Relaxed point defects in Zn2InAgS4 (Pmn21)

Each is one defect in a periodic cell, named by the atoms that it adds and removes. Nearby atoms may have rearranged, and its site needn't be the most stable one. Unless it was free, the lattice is the bulk crystal's, which may come from another functional.

Li in place of one Zn atom (Ag8In8LiS32Zn15, charge +1), relaxed in r2SCAN:
64
Lattice="7.8758 6.855 -6.5035 7.8758 -6.855 -6.5035 -7.8758 6.855 -6.5035" pbc="T T T"
S 5.886 7.826 -17.252
S 7.852 4.527 -16.803
Zn 5.873 5.705 -16.276
Ag 3.973 9.115 -16.156
S 2.025 5.856 -13.962
S 5.943 5.957 -13.962
S 7.909 2.127 -13.748
S 11.767 2.203 -13.687
S 4.132 2.389 -13.744
S 3.868 9.267 -13.645
Li 1.995 1.81 -13.207
Zn 13.738 1.095 -13.101
In 4.032 4.716 -13.067
Zn 5.892 8.109 -13.11
Zn 5.933 1.143 -13.025
Zn 9.832 1.075 -13
Ag 7.816 4.544 -12.951
Zn 1.963 7.986 -13.029
Ag 0.087 4.593 -12.945
Ag -0.054 11.414 -12.831
S 2.06 0.602 -10.95
S 5.934 7.876 -10.781
S 5.944 0.984 -10.681
S 9.861 1.026 -10.664
S -1.955 7.807 -10.685
S 1.91 7.841 -10.696
S 11.804 -2.155 -10.572
S 3.899 4.726 -10.576
S 7.89 -2.235 -10.514
S -0.009 4.521 -10.438
S 7.807 4.587 -10.4
S 4.02 -2.285 -10.301
In 0 2.09 -9.93
Zn 9.845 -1.132 -9.792
In 7.903 2.18 -9.754
Zn -2.012 5.672 -9.763
Zn 1.928 5.708 -9.78
Zn 5.838 5.781 -9.794
Zn 5.973 -1.139 -9.716
Ag 4.227 2.449 -9.666
Ag 3.93 8.947 -9.69
In -0.031 8.99 -9.713
Ag -3.863 9.164 -9.725
Zn 1.99 -1.362 -9.577
S 5.901 5.793 -7.464
S 5.958 -0.992 -7.4
S 0.053 2.143 -7.437
S -2.118 5.835 -7.417
S 1.946 5.801 -7.445
S 7.689 -4.601 -7.348
S 2.014 -1.045 -7.299
S 7.892 2.214 -7.271
S 3.954 2.249 -7.21
In 4.048 -2.278 -6.557
Zn 5.934 1.146 -6.509
Zn 1.976 1.179 -6.541
Ag -0.09 4.536 -6.541
In 3.92 4.644 -6.542
S -6.045 6.365 -6.264
In -3.992 4.746 -6.24
S 1.945 1.121 -4.192
S 3.896 -2.195 -4.058
Zn 1.878 -1.123 -3.978
In -0.081 2.263 -3.267
